Relaxed structures: amorphous SiO2/HfO2 with an oxide layer of 75% Ac and 25% Ta

Each slab has the added oxide between SiO2 below and HfO2 above. Learned potentials melted, quenched and relaxed it. DFT then relaxed only its middle, for up to 12 steps.

A slab (Ac6Hf24O110Si24Ta2), relaxed in r2SCAN:
166
Lattice="10.5 0 0 0 10.5 0 0 0 30" pbc="T T F"
O 4.976 3.59 5.336
O 7.311 4.863 5.387
O 5.118 6.359 5.396
O 6.064 8.851 5.448
O 5.819 0.955 5.537
O 8.697 2.614 5.642
O 8.28 0.032 5.668
O 0.345 1.408 5.715
O 3.318 1.573 5.814
Si 5.746 4.946 5.852
Si 4.845 2.131 6.088
O 9.864 5.05 6.145
Si 5.002 7.804 6.126
O 3.46 8.271 6.051
Si 6.719 10.214 6.073
Si 9.296 1.217 6.218
Si 8.514 4.124 6.2
Si 1.825 1.175 6.392
O 1.703 10.051 6.398
O 1.164 7.209 6.603
Si 2.095 8.552 6.878
Si 0.31 5.913 7.177
O 5.679 4.941 7.485
O 5.481 2.404 7.598
O 1.847 2.175 7.68
O 7.958 3.794 7.696
O 5.318 7.782 7.726
O 6.62 9.999 7.71
O 9.252 0.925 7.848
O 1.253 4.799 7.909
Si 6.4 3.652 8.169
O 9.771 6.56 8.202
O 2.117 8.838 8.476
Si 1.799 3.466 8.659
Si 5.643 9.071 8.659
O 8.858 8.914 8.877
O 4.357 10.012 8.977
Si 8.893 0.034 9.2
Si 9.096 7.399 9.441
O 3.091 3.955 9.483
Si 2.935 9.665 9.597
O 6.629 3.778 9.745
O 0.737 2.833 9.789
O 2.258 0.583 9.966
O 7.637 0.665 10.034
O 7.91 6.501 10.021
O 10.207 0.317 10.112
O 6.189 8.64 10.066
Si 0.91 1.282 10.505
Ac 9.245 4.418 10.599
O 10.251 7.044 10.611
O 3.092 8.684 10.855
Si 3.211 4.639 10.981
O 2.474 6.085 10.999
Si 6.104 3.872 11.307
O 4.784 4.801 11.3
Si 7.359 1.31 11.534
O 5.985 2.293 11.655
O 8.558 2.354 11.802
Si 2.503 7.521 11.795
O 8.902 8.805 11.92
O 1.029 1.554 12.066
O 2.636 3.631 12.059
O 7.207 4.716 12.135
Ac 6.718 7.728 12.107
Si 10.071 7.771 12.108
O 1.122 8.063 12.423
O 7.032 0.172 12.645
O 0.151 3.934 12.767
Si 1.417 2.926 12.889
O 3.52 7.325 13.022
O 9.557 6.729 13.292
O 5.204 9.062 13.722
Ac 8.576 3.778 14.134
Si 3.779 8.409 14.245
O 1.963 2.467 14.317
O 2.696 9.629 14.302
Ta 6.081 0.271 14.401
O 4.461 1.096 14.57
O 7.392 7.115 14.69
O 7.153 1.862 14.909
Si 8.992 7.021 14.857
Ta 2.59 0.774 15.349
O 9.478 5.65 15.616
O 3.951 7.529 15.564
O 9.598 8.272 15.7
O 0.732 0.717 15.82
O 6.476 9.873 15.937
O 7.204 4.35 16.194
O 9.33 2.972 16.582
O 3.249 2.2 16.705
Ac 5.912 7.597 16.813
Hf 7.239 2.443 16.853
O 3.13 10.241 16.862
Hf 10.264 1.306 17.393
Hf 8.89 4.957 17.494
O 8.318 0.791 17.617
Ac 2.743 4.346 17.559
Hf 9.567 8.48 17.684
O 8.257 6.861 17.884
O 5.837 1.586 18.073
O 0.374 4.964 18.109
Hf 3.92 0.973 18.209
O 4.748 5.834 18.425
O 0.249 10.008 18.377
O 7.588 3.688 18.537
O 0.804 2.279 18.708
O 0.447 7.521 18.677
O 5.313 9.534 18.687
O 8.207 9.132 19.192
Hf 7.03 0.29 19.254
O 3.308 2.566 19.376
O 2.917 10.472 19.794
O 2.546 5.21 19.866
O 8.98 5.199 20.023
Hf 0.584 5.641 19.985
Hf 1.253 9.095 19.971
O 2.925 7.884 20.239
O 7.979 1.689 20.259
Hf 4.396 5.804 20.319
Hf 7.715 3.575 20.447
Hf 1.653 2.125 20.454
Hf 4.432 9.218 20.463
Ac 8.171 7.402 20.793
O 5.852 4.31 20.877
O 5.58 7.458 20.922
O 5.758 0.219 20.952
O 0.707 0.386 20.996
O 0.641 3.82 21.006
O 0.241 7.499 21.036
O 4.227 2.231 22.644
O 9.478 2.226 22.643
O 4.229 5.723 22.638
O 9.476 5.729 22.638
O 4.226 9.24 22.636
O 9.475 9.239 22.634
O 1.502 2.229 22.842
O 6.752 2.225 22.832
O 1.499 5.726 22.835
O 6.75 5.722 22.839
O 1.5 9.23 22.832
O 6.749 9.225 22.836
Hf 0.383 0.479 23.127
Hf 5.633 0.476 23.124
Hf 0.386 3.975 23.13
Hf 5.634 3.972 23.129
Hf 0.387 7.479 23.122
Hf 5.639 7.474 23.126
Hf 2.97 2.227 24.23
Hf 8.217 2.223 24.225
Hf 2.972 5.726 24.221
Hf 8.222 5.722 24.224
Hf 2.971 9.23 24.22
Hf 8.222 9.227 24.221
O 4.26 0.479 24.598
O 9.509 0.475 24.599
O 4.262 3.977 24.602
O 9.509 3.978 24.598
O 1.825 7.478 24.644
O 4.263 7.479 24.591
O 9.514 7.48 24.591
O 1.818 0.476 24.653
O 7.066 0.476 24.65
O 1.821 3.98 24.656
O 7.069 3.971 24.654
O 7.075 7.474 24.65

A slab (Ac6Hf24O110Si24Ta2), relaxed in r2SCAN:
166
Lattice="10.5 0 0 0 10.5 0 0 0 31" pbc="T T F"
O 4.485 0.013 5.399
O 4.401 7.62 5.462
O 4.502 2.638 5.945
O 2.312 8.982 6.039
Si 3.951 9.093 5.998
O 3.802 5.15 6.141
Si 5.057 1.201 6.396
O 6.688 1.162 6.561
Si 4.222 6.594 6.742
O 2.048 3.235 6.773
Si 3.596 3.694 6.789
O 0.42 6.954 7.176
Si 1.615 8.083 7.248
O 8.996 0.065 7.448
O 10.227 4.294 7.399
O 5.656 6.439 7.485
O 4.698 9.013 7.462
O 8.428 6.353 7.674
O 2.917 7.122 7.657
Si 7.608 0.792 7.877
O 4.47 0.941 7.913
Si 0.862 3.185 7.873
Si 9.959 5.845 7.915
O 0.916 9.347 8.049
O 0.477 1.61 8.056
Si 10.395 0.1 8.31
O 4.059 3.789 8.337
Si 6.963 6.134 8.377
Si 5.059 10.08 8.609
O 8.03 2.126 8.748
O 6.933 4.547 8.667
O 6.671 10.283 8.776
Si 4.257 2.428 9.211
O 1.39 3.783 9.3
O 10.29 5.807 9.503
Si 7.167 3.23 9.566
O 6.897 6.979 9.741
O 5.714 2.49 9.781
O 4.131 9.792 9.835
O 10.038 0.153 9.873
O 3.269 1.718 10.21
Si 0.779 4.858 10.394
O 8.273 8.989 10.649
Si 3.64 0.253 11.085
O 7.69 3.402 11.051
O 1.885 5.76 11.124
Si 7.587 7.589 11.123
Si 9.182 10.197 11.169
O 0.082 3.899 11.463
O 2.209 10.201 11.549
O 8.248 0.898 11.739
O 3.979 7.096 11.766
O 8.572 6.673 11.939
O 4.847 0.441 12.03
O 6.385 8.091 12.144
Si 7.808 2.355 12.341
O 10.22 9.709 12.305
Si 2.537 6.617 12.379
O 1.593 7.908 12.728
Si 1.278 9.49 12.685
Si 5.188 7.223 12.885
Si 0.014 3.441 13.013
O 6.499 2.389 13.248
O 8.993 2.963 13.234
Ac 4.431 3.733 13.224
O 1.06 2.243 13.296
O 5.834 5.806 13.326
O 2.897 5.681 13.627
O 3.476 1.596 13.946
O 0.308 4.729 13.94
O 4.659 8.074 14.146
O 1.547 10.257 14.098
Si 1.959 1.346 14.35
Ac 8.282 6.957 14.363
Ac 5.503 10.465 14.374
O 7.677 0.894 15.395
O 9.758 8.773 15.423
O 7.24 8.84 15.524
O 4.589 3.75 15.571
Si 0.093 4.559 15.573
O 9.907 3.032 15.662
O 1.797 1.807 15.894
O 9.311 5.461 15.921
O 1.314 7.115 15.921
Ac 3.699 6.499 16.066
Ac 7.41 3.474 16.215
O 6.646 6.003 16.321
O 1.452 4.486 16.441
Ta 8.518 10.026 16.363
O 4.577 0.978 16.502
Ta 0.925 8.759 16.616
O 2.715 9.289 16.651
O 10.474 0.102 16.76
Hf 3.455 2.724 16.927
O 5.125 8.402 17.182
Hf 0.023 2.095 17.284
O 8.61 1.267 17.763
Hf 6.712 7.289 17.75
Hf 4.29 10.054 17.894
O 3.766 4.464 18.028
O 8.121 8.949 17.996
O 9.602 3.765 18.268
O 1.661 2.502 18.376
O 0.318 8.331 18.38
O 6.845 3.421 18.54
O 4.171 2.085 18.798
Ac 1.314 5.103 18.918
O 6.117 0.063 18.954
O 2.596 7.143 18.993
O 2.505 10.425 19.014
O 5.569 6.316 19.106
O 8.24 6.582 19.052
Hf 7.763 1.276 19.585
Hf 5.056 3.934 19.606
Hf 8.309 4.55 19.749
Hf 9.206 8.303 19.699
O 4.369 8.85 19.814
Hf 2.232 8.679 20.038
Hf 2.516 1.717 20.065
O 8.623 10.155 20.496
O 8.927 2.624 20.645
O 9.934 5.435 20.676
O 6.181 1.783 20.796
O 6.609 4.477 20.842
O 3.693 5.274 20.789
O 1.38 3.442 20.851
Hf 4.8 6.992 20.855
O 0.406 8.605 20.917
Hf 5.498 10.219 20.867
O 3.897 2.866 21.202
O 1.087 0.909 21.375
O 3.619 0.308 21.479
O 6.242 8.5 21.542
O 8.802 7.673 21.739
O 3.075 7.883 21.851
Hf 10.391 2.49 22.092
Hf 2.67 4.241 22.336
Hf 5.358 2.449 22.615
Hf 10.034 6.044 22.6
O 5.721 6.368 22.616
Hf 9.941 9.462 22.581
O 6.117 0.413 22.747
O 1.572 5.783 22.892
Hf 2.475 0.692 23.127
O 9.665 4.117 23.173
Hf 7.338 7.735 23.208
O 9.624 0.949 23.269
O 1.723 2.62 23.299
O 4.357 4.244 23.401
O 1.19 9.747 23.43
O 7.145 2.824 23.465
O 0.103 7.658 23.678
Hf 2.195 7.816 23.682
O 8.28 9.415 23.826
O 8.401 6.157 23.914
O 4.192 1.435 23.951
Hf 7.913 1.073 24.385
Hf 4.999 5.957 24.424
O 3.312 9.549 24.382
Hf 5.231 10 24.364
O 5.797 8.028 24.534
Hf 8.037 4.2 24.599
O 3.245 6.689 24.926
O 6.383 4.958 25.398
O 8.636 2.544 25.504
O 6.471 0.381 25.555

A slab (Ac6Hf24O110Si24Ta2), relaxed in r2SCAN:
166
Lattice="10.5 0 0 0 10.5 0 0 0 30" pbc="T T F"
O 0.985 2.749 5.33
O 1.237 5.369 5.457
O 4.037 5.784 5.528
O 2.121 0.061 5.704
O 10.129 0.573 5.705
O 2.299 7.861 5.682
O 9.185 4.072 5.912
Si 1.067 1.28 6.039
Si 0.334 4.105 6.027
O 6.572 4.59 6.016
Si 2.515 6.272 6.005
O 8.583 8.67 6.009
O 7.373 2.01 6.092
O 6.233 7.219 6.076
Si 5.492 5.781 6.342
Si 7.741 3.559 6.543
O 6.373 9.893 6.549
Si 1.964 9.177 6.579
Si 9.562 9.841 6.617
Si 7.108 8.425 6.708
Si 7.122 0.737 7.107
O 0.416 9.106 7.129
O 8.574 0.166 7.634
O 1.441 1.63 7.608
O 0.587 4.054 7.628
O 2.531 6.176 7.622
O 5.068 5.57 7.902
O 2.905 9.26 7.905
O 7.752 3.458 8.199
O 3.155 3.699 8.172
Si 1.657 3.068 8.344
O 7.347 8.009 8.268
O 6.284 1.317 8.363
Si 3.575 5.255 8.457
Si 6.919 2.533 9.209
Si 2.659 10.002 9.404
O 3.056 1.068 9.659
O 5.667 3.316 9.824
Si 7.021 7.786 9.83
O 1.47 2.933 9.94
O 1.088 9.9 9.943
O 3.474 5.567 10.028
O 5.554 7.162 10.109
O 7.876 2.057 10.425
O 8.057 6.761 10.542
O 3.541 9.191 10.541
O 7.009 9.224 10.565
Si 2.441 2.006 11.01
Si 4.562 6.298 11.012
O 0.121 6.113 11.101
O 9.604 8.674 11.257
Si 5.222 3.462 11.352
Si 0.415 9.628 11.393
O 3.676 3.083 11.486
Si 9.393 7.037 11.468
O 5.464 5.043 11.696
O 5.271 0.02 12.014
Si 7.668 1.962 12.025
Si 3.762 9.983 11.964
O 2.727 0.697 12.056
Si 6.664 9.712 12.061
O 1.37 2.6 12.233
O 3.758 6.809 12.239
O 1.38 8.613 12.24
O 10.475 0.327 12.402
O 6.249 2.711 12.369
Ac 1.764 5.149 12.405
O 7.712 0.405 12.473
O 8.812 2.762 12.834
O 8.991 6.874 13.04
O 6.691 8.581 13.205
O 3.608 9.173 13.41
Ta 10.497 2.157 13.521
Si 2.164 8.43 13.629
Ac 6.813 5.995 13.766
O 2.081 6.909 14.159
Ac 9.301 9.18 14.258
O 0.576 3.703 14.387
O 1.317 9.11 14.854
O 10.152 1.213 15.087
O 4.994 6.221 15.22
O 7.556 0.136 15.263
Ac 5.451 9.109 15.623
O 7.591 7.686 15.737
O 4.525 0.737 16.034
O 7.978 5.126 15.995
O 10.036 6.965 15.988
Hf 1.497 7.455 16.157
O 2.028 5.573 16.428
Si 8.541 6.605 16.46
O 3.713 3.518 16.748
Ta 8.349 0.701 16.821
Hf 4.048 5.491 16.763
O 3.413 8.188 16.758
O 9.65 9.728 16.86
O 8.284 2.598 16.988
Ac 0.987 3.483 16.965
Hf 4.251 1.731 17.572
O 6.953 0.068 17.847
Hf 7.476 4.257 17.862
O 5.766 5.467 17.892
O 8.482 6.314 18.085
O 1.227 8.046 18.074
O 2.253 1.687 18.189
O 5.878 2.773 18.432
O 3.418 6.371 18.605
Hf 10.457 9.458 18.691
O 9.516 0.888 18.813
O 5.401 8.163 18.783
Hf 3.307 8.527 18.782
O 4.093 10.491 19.03
O 9.224 4.009 19.067
O 1.499 4.295 19.177
O 9.113 8.457 19.599
Hf 5.468 6.355 19.766
O 1.687 9.741 19.792
O 6.991 4.793 19.963
Hf 9.032 6.462 20.048
Hf 2.387 1.054 20.083
Hf 9.306 2.353 20.088
Ac 6.595 9.781 20.064
Hf 2.312 5.639 20.187
Hf 5.648 3.296 20.346
O 4.254 4.725 20.386
O 0.464 6.677 20.621
O 0.632 1.977 20.742
O 4.066 2.017 20.728
O 7.395 2.018 20.713
O 7.245 7.255 20.719
O 3.823 7.421 20.717
O 2.212 0.582 22.358
O 5.721 0.585 22.355
O 9.222 0.584 22.351
O 2.209 5.833 22.359
O 5.719 5.838 22.355
O 9.216 5.838 22.362
O 5.717 3.11 22.548
O 9.215 3.112 22.549
O 5.724 8.362 22.546
O 2.214 3.106 22.558
O 2.224 8.359 22.554
O 9.227 8.36 22.554
Hf 0.463 1.991 22.841
Hf 3.967 1.994 22.843
Hf 7.468 1.994 22.837
Hf 0.473 7.242 22.848
Hf 3.973 7.245 22.841
Hf 7.473 7.245 22.842
Hf 2.215 4.577 23.943
Hf 5.718 4.579 23.937
Hf 9.216 4.578 23.943
Hf 2.225 9.827 23.943
Hf 5.726 9.827 23.938
Hf 9.226 9.83 23.939
O 0.468 0.616 24.312
O 3.97 0.618 24.311
O 7.477 0.618 24.306
O 0.467 5.867 24.32
O 3.966 5.869 24.309
O 7.464 5.87 24.315
O 0.461 3.425 24.369
O 3.969 3.429 24.368
O 7.465 3.428 24.365
O 0.478 8.674 24.375
O 3.979 8.677 24.369
O 7.473 8.678 24.367

A slab (Ac6Hf24O110Si24Ta2), relaxed in r2SCAN:
166
Lattice="10.5 0 0 0 10.5 0 0 0 30" pbc="T T F"
O 3.092 10.142 5.338
O 5.09 1.649 5.355
O 2.459 2.173 5.371
O 7.808 2.2 5.62
O 2.63 7.328 5.645
Si 3.602 1.123 5.84
O 10.441 2.784 5.935
O 6.095 4.151 5.882
O 2.141 4.635 6.028
O 9.418 0.23 6.098
Si 6.279 2.517 6.072
O 0.182 6.115 6.09
Si 3.26 8.761 6.188
Si 1.507 3.139 6.267
Si 9.194 1.832 6.397
Si 1.749 6.162 6.421
O 4.846 8.746 6.412
O 8.343 5.433 6.527
O 9.32 8.074 6.655
O 6.265 6.781 6.827
Si 6.777 5.261 6.872
Si 9.443 6.507 7.027
O 7.219 9.412 6.95
Si 8.832 9.543 7.051
Si 6.088 8.315 7.318
O 3.617 1.126 7.471
O 6.202 2.205 7.671
O 2.619 8.9 7.666
O 1.699 2.822 7.862
O 8.988 1.961 8.021
O 1.749 6.509 8.028
O 6.53 4.688 8.372
Si 3.077 2.262 8.498
O 9.324 9.931 8.55
O 4.138 3.494 8.598
Si 5.746 3.326 8.749
O 9.465 6.393 8.658
Si 2.61 7.685 8.74
Si 10.176 2.527 8.96
O 5.972 8.357 8.95
O 3.969 6.852 9.054
O 10.154 4.011 9.341
O 0.202 1.303 9.781
O 2.734 1.878 9.997
Si 9.644 5.477 10.014
Si 9.699 10.484 10.002
O 6.047 2.636 10.149
Si 5.121 7.521 10.071
O 2.013 8.281 10.082
O 8.386 0.557 10.73
O 8.233 5.084 10.722
O 6.038 6.389 10.79
O 0.271 5.974 10.963
O 0.025 9.561 10.988
O 4.64 8.568 11.137
Si 1.569 9.119 11.387
Si 2.728 1.56 11.618
O 2.44 10.476 11.631
Si 5.743 2.642 11.741
Si 6.977 5.439 11.712
O 4.256 2.036 12.055
O 6.1 4.14 12.175
Si 8.383 1.111 12.296
O 6.819 1.632 12.422
O 9.484 2.281 12.417
O 1.608 2.4 12.446
O 1.412 8.269 12.712
Ac 1.671 5.8 12.916
Ac 6.034 9.434 12.887
O 7.551 6.075 13.061
O 4.011 5.902 13.283
O 8.494 10.364 13.274
Si 0.252 2.574 13.476
O 0.251 4.099 13.957
O 4.032 8.859 14.049
O 2.335 0.419 14.511
Si 7.654 6.712 14.598
O 6.337 7.676 14.612
Ac 0.084 9.443 14.562
O 5.455 0.464 14.655
O 0.01 1.532 14.675
O 9.123 7.333 14.728
Hf 4.233 7.03 14.779
O 2.223 6.697 15.283
Ta 3.79 10.347 15.376
O 7.411 5.641 15.838
Ac 7.007 1.403 16.427
O 8.932 10.353 16.443
Ac 10.208 5.064 16.481
O 4.54 6.246 16.637
O 1.324 3.182 16.738
O 3.543 8.876 16.679
O 5.515 3.57 16.761
Hf 0.215 1.604 16.86
O 9.001 2.826 16.896
O 0.955 10.181 16.941
O 4.08 0.914 16.986
O 0.376 7.53 17.122
Ta 6.079 5.191 17.309
Hf 2.395 7.089 17.346
Hf 9.781 9.092 17.776
Ac 3.335 3.378 18.34
O 1.912 5.479 18.377
O 8.107 8.12 18.371
Hf 3.209 10.204 18.477
O 7.346 4.562 18.629
O 7.228 1.56 18.744
O 2.11 1.323 18.765
O 10.06 1.411 18.84
O 9.949 4.633 18.782
O 5.022 5.404 18.94
O 2.413 8.356 18.912
Hf 8.78 3.006 19.188
O 4.754 0.042 19.584
O 10.053 9.294 19.739
O 5.051 2.949 20.151
Hf 8.28 8.135 20.307
Hf 6.149 1.186 20.372
Hf 0.919 1.541 20.407
Hf 6.189 4.662 20.419
Hf 0.668 4.988 20.36
O 10.058 6.844 20.476
Hf 1.141 8.216 20.508
O 10.09 3.111 20.749
O 2.072 3.229 20.667
O 7.474 3.083 20.874
O 2.076 6.463 20.929
O 7.284 6.465 20.869
O 7.455 9.991 20.877
O 1.926 10.148 20.857
O 0.887 1.314 22.526
O 6.136 1.308 22.537
O 0.882 4.809 22.526
O 6.132 4.803 22.539
O 0.884 8.311 22.527
O 6.133 8.299 22.539
O 3.416 1.308 22.721
O 8.665 1.306 22.731
O 3.412 4.812 22.724
O 8.659 4.803 22.739
O 3.414 8.311 22.723
O 8.662 8.306 22.734
Hf 2.299 3.059 23.005
Hf 7.548 3.054 23.026
Hf 2.297 6.561 23.007
Hf 7.548 6.555 23.026
Hf 2.299 10.06 23.007
Hf 7.551 10.056 23.021
Hf 4.882 1.307 24.118
Hf 10.14 1.307 24.116
Hf 4.881 4.808 24.12
Hf 10.139 4.805 24.118
Hf 4.881 8.307 24.12
Hf 10.138 8.307 24.117
O 0.935 3.06 24.483
O 3.735 3.059 24.534
O 6.178 3.054 24.498
O 0.934 6.558 24.484
O 3.735 6.561 24.539
O 6.178 6.552 24.498
O 8.993 6.558 24.547
O 0.933 10.062 24.482
O 3.734 10.058 24.542
O 6.177 10.056 24.489
O 8.992 10.058 24.548
O 8.992 3.053 24.551

A slab (Ac6Hf24O110Si24Ta2), relaxed in r2SCAN:
166
Lattice="10.5 0 0 0 10.5 0 0 0 30" pbc="T T F"
O 4.387 8.602 5.264
O 2.157 7.042 5.404
O 7.006 9.18 5.429
O 1.742 9.541 5.482
O 4.971 0.527 5.674
O 9.665 8.575 5.691
Si 2.89 8.423 5.839
Si 5.517 9.542 5.981
O 5.868 2.868 6.119
O 2.182 4.626 6.144
O 10.315 5.756 6.084
O 10.125 0.453 6.212
O 7.888 6.806 6.188
O 8.047 4.34 6.288
Si 8.16 8.385 6.263
Si 0.329 9.527 6.301
O 3.144 2.26 6.427
Si 1.388 6 6.381
Si 4.702 1.822 6.585
O 0.4 2.81 6.602
Si 8.85 5.644 6.752
Si 1.938 3.24 6.906
Si 7.188 3.207 7.01
Si 9.874 1.693 7.183
O 8.286 2.009 7.166
O 3.113 8.473 7.456
O 5.635 9.435 7.594
O 0.643 9.047 7.839
O 1.496 6.551 7.913
O 8.072 8.752 7.857
O 4.987 1.571 8.178
O 8.966 5.626 8.376
Si 1.843 8.073 8.38
O 1.97 3.516 8.491
O 6.578 3.609 8.48
O 10.328 1.296 8.668
Si 6.776 9.222 8.721
Si 5.475 2.708 9.314
O 7.367 0.015 9.518
O 2.199 0.192 9.654
Si 0.669 0.717 9.892
Si 1.259 3.644 9.945
O 4.308 3.587 9.893
O 10.323 4.349 9.919
Si 9.474 5.721 9.891
O 2.364 8.138 9.933
O 6.244 8.218 9.892
O 10.205 7.193 10.055
O 6.255 2.017 10.581
Si 2.842 9.57 10.62
O 4.413 9.801 10.576
O 10.483 9.913 10.563
O 1.034 2.13 10.652
Si 7.253 0.818 10.932
O 2.107 4.444 11.01
Ac 4.159 5.756 10.954
O 8.41 5.643 11.086
Si 9.905 8.435 11.078
Si 5.686 8.979 11.242
O 8.444 8.603 11.601
O 8.63 1.288 11.679
O 6.029 4.744 11.708
O 6.473 10.254 11.954
Si 7.493 4.957 12.242
O 2.414 9.639 12.209
O 5.134 7.989 12.343
O 0.305 8.12 12.431
Ac 2.555 2.758 12.777
O 8.18 3.58 12.78
Si 9.117 2.281 12.991
O 0.181 2.682 13.19
O 3.276 5.126 13.183
Si 1.47 8.768 13.337
O 7.386 5.804 13.644
O 2.464 7.646 13.939
Ac 8.754 9.548 13.872
O 8.775 1.442 14.307
Ac 4.46 9.483 14.293
O 3.877 1.327 14.356
O 0.888 9.807 14.416
Ta 2.433 5.677 14.784
O 0.656 5.545 14.979
O 6.764 9.624 15.146
O 2.579 3.708 15.249
Ta 6.93 4.819 15.252
O 5.465 3.647 15.517
O 8.507 4.182 15.943
O 9.582 8.386 15.868
Hf 3.991 2.341 16.042
Ac 0.15 2.96 16.019
O 3.391 6.377 16.286
O 6.752 6.18 16.377
O 4.884 8.545 16.564
O 2.378 8.807 16.555
O 2.239 1.513 16.847
Hf 0.448 9.445 16.763
O 5.343 0.898 16.907
Hf 6.485 9.565 17.047
Si 3.511 7.793 17.08
O 9.69 0.548 17.201
Ac 9.125 6.385 17.367
O 0.281 4.626 17.857
O 0.135 8.113 18.248
O 7.468 8.238 18.203
O 3.986 2.872 18.386
O 7.374 2.697 18.594
O 3.695 7.635 18.642
O 0.355 2.269 18.811
O 6.994 0.12 18.926
Hf 2.276 1.423 18.859
Hf 5.596 1.631 18.854
Hf 8.998 1.349 18.972
O 1.429 10.175 19.054
O 4.077 0.263 19.412
O 8.944 5.126 19.716
Hf 0.303 4.135 19.767
O 2.103 5.043 19.977
O 5.611 5.026 19.958
Hf 0.336 8.847 20.096
Hf 3.832 8.9 20.126
Hf 7.561 8.927 20.086
O 9.249 10.255 20.102
Hf 3.807 4.124 20.163
Hf 7.339 4.059 20.182
O 2.359 2.517 20.569
O 5.615 2.534 20.643
O 9.055 2.649 20.604
O 9.113 7.773 20.611
O 5.672 8.252 20.582
O 2.096 8.044 20.696
O 0.38 3.847 22.263
O 3.881 3.848 22.265
O 7.383 3.845 22.264
O 0.389 9.098 22.259
O 3.888 9.093 22.26
O 7.382 9.097 22.262
O 0.381 1.322 22.457
O 3.884 1.32 22.45
O 7.379 1.319 22.455
O 0.378 6.571 22.458
O 3.882 6.569 22.46
O 7.386 6.567 22.452
Hf 2.132 2.437 22.743
Hf 5.631 2.439 22.745
Hf 9.13 2.437 22.745
Hf 2.131 7.684 22.743
Hf 5.634 7.685 22.744
Hf 9.131 7.687 22.743
Hf 0.377 5.099 23.848
Hf 7.382 5.101 23.847
Hf 0.383 10.35 23.843
Hf 3.884 10.349 23.841
Hf 7.38 10.351 23.846
Hf 3.879 5.099 23.85
O 2.129 3.803 24.219
O 5.628 3.807 24.22
O 9.129 3.807 24.219
O 2.136 9.054 24.214
O 5.635 9.056 24.216
O 9.136 9.06 24.211
O 2.136 0.995 24.266
O 5.629 1 24.273
O 9.129 1 24.272
O 2.125 6.246 24.273
O 5.634 6.248 24.271
O 9.127 6.251 24.278
